Relaxed structures: Im-3m Li(110) on P63/mmc AuSn(10-10)

9 cells of Li(110) on 3 of AuSn(10-10), with [1-13] along [0001]; the film is strained by −0.8% and −4.7% in the plane and +1.5% along its normal. The learned potential PET-MAD placed the film on the substrate, for up to three pairs of terminations. DFT then relaxed up to 6 Å on each side of the interface, with the rest of the substrate held and the rest of the film rigid, and the same atoms of each slab alone.

The interface (Au24Li45Sn24), relaxed in r2SCAN+rVV10:
93
Lattice="0 5.5855 0 -13.0029 0 0 0 0 38.4" pbc="T T F"
Sn -12.984 1.395 6.871
Sn -8.649 1.395 6.871
Sn -4.315 1.395 6.871
Au -10.816 2.8 8.014
Au -6.482 2.8 8.014
Au -2.148 2.8 8.014
Au -10.818 5.575 8.021
Au -6.484 5.575 8.021
Au -2.15 5.575 8.021
Sn -12.985 4.188 9.127
Sn -8.65 4.188 9.127
Sn -4.316 4.188 9.127
Sn -10.835 1.397 10.51
Sn -6.501 1.397 10.51
Sn -2.167 1.397 10.51
Au -8.669 0 11.668
Au -4.334 0 11.668
Au 0 0 11.668
Au -8.669 2.793 11.668
Au -4.334 2.793 11.668
Au 0 2.793 11.668
Sn -10.836 4.189 12.92
Sn -6.501 4.189 12.92
Sn -2.167 4.189 12.92
Sn -8.669 1.396 14.171
Sn -4.334 1.396 14.171
Sn 0 1.396 14.171
Au -6.425 5.553 15.312
Au -10.874 2.816 15.392
Au -2.146 2.803 15.379
Au -2.204 5.566 15.418
Au -10.857 0.003 15.453
Au -6.545 2.794 15.468
Sn -8.681 4.268 16.726
Sn -4.324 4.074 16.794
Sn -0.045 4.151 16.769
Sn -6.968 1.166 17.75
Sn -2.176 1.458 17.793
Sn -10.871 1.383 17.896
Au -4.52 0.417 18.868
Au -8.679 2.792 19.115
Au -0.239 5.499 19.232
Au -0.012 2.692 19.428
Au -4.084 3.154 19.579
Sn -6.658 4.505 20.032
Sn -10.594 4.627 19.991
Li -2.389 1.242 20.443
Li -6.285 1.796 20.523
Li -10.755 1.832 20.605
Sn -1.864 3.992 21.2
Au -8.539 0.723 21.344
Li -4.341 5.159 21.406
Li -0.197 0.872 21.742
Li -8.71 3.375 21.801
Li -12.323 3.617 21.955
Li -4.16 2.573 22.233
Li -10.467 0.032 22.741
Li -6.726 5.361 22.729
Li -2.539 5.039 23.796
Li -8.013 1.715 24.025
Li -1.377 2.383 24.066
Li -11.045 2.294 24.296
Li -4.819 0.935 24.548
Li -5.723 3.694 24.487
Li -12.597 5.08 24.524
Li -8.945 4.569 24.619
Li -10.078 0.458 26.831
Li -12.968 1.079 26.831
Li -2.854 1.699 26.831
Li -5.744 2.32 26.831
Li -8.633 2.941 26.831
Li -11.523 3.561 26.831
Li -1.41 4.182 26.831
Li -4.299 4.803 26.831
Li -7.189 5.423 26.831
Li -2.131 0.151 29.268
Li -5.02 0.772 29.268
Li -7.91 1.393 29.268
Li -10.8 2.013 29.268
Li -0.686 2.634 29.268
Li -3.576 3.254 29.268
Li -6.465 3.875 29.268
Li -9.355 4.496 29.268
Li -12.244 5.116 29.268
Li -10.077 0.464 31.649
Li -12.967 1.085 31.649
Li -2.854 1.705 31.649
Li -5.743 2.326 31.649
Li -8.633 2.946 31.649
Li -11.522 3.567 31.649
Li -1.409 4.188 31.649
Li -4.298 4.808 31.649
Li -7.188 5.429 31.649

The strained slab of Im-3m Li(110) alone (Li45), relaxed in r2SCAN+rVV10:
45
Lattice="0 5.5855 0 -13.0029 0 0 0 0 23.04" pbc="T T F"
Li -10.113 0.417 6.705
Li 0.001 1.038 6.705
Li -2.889 1.659 6.705
Li -5.778 2.279 6.705
Li -8.668 2.9 6.705
Li -11.557 3.521 6.705
Li -1.444 4.141 6.705
Li -4.333 4.762 6.705
Li -7.223 5.382 6.705
Li -2.164 0.106 9.085
Li -5.054 0.726 9.085
Li -7.944 1.347 9.085
Li -10.833 1.968 9.085
Li -0.72 2.588 9.085
Li -3.609 3.209 9.085
Li -6.499 3.829 9.085
Li -9.388 4.45 9.085
Li -12.278 5.071 9.085
Li -10.113 0.411 11.517
Li 0.001 1.032 11.517
Li -2.889 1.652 11.517
Li -5.778 2.273 11.517
Li -8.668 2.894 11.517
Li -11.557 3.514 11.517
Li -1.444 4.135 11.517
Li -4.334 4.755 11.517
Li -7.223 5.376 11.517
Li -2.165 0.104 13.954
Li -5.055 0.725 13.954
Li -7.944 1.345 13.954
Li -10.834 1.966 13.954
Li -0.721 2.587 13.954
Li -3.61 3.207 13.954
Li -6.5 3.828 13.954
Li -9.389 4.449 13.954
Li -12.279 5.069 13.954
Li -10.112 0.417 16.335
Li -13.002 1.038 16.335
Li -2.888 1.658 16.335
Li -5.778 2.279 16.335
Li -8.667 2.899 16.335
Li -11.557 3.52 16.335
Li -1.443 4.141 16.335
Li -4.333 4.761 16.335
Li -7.222 5.382 16.335
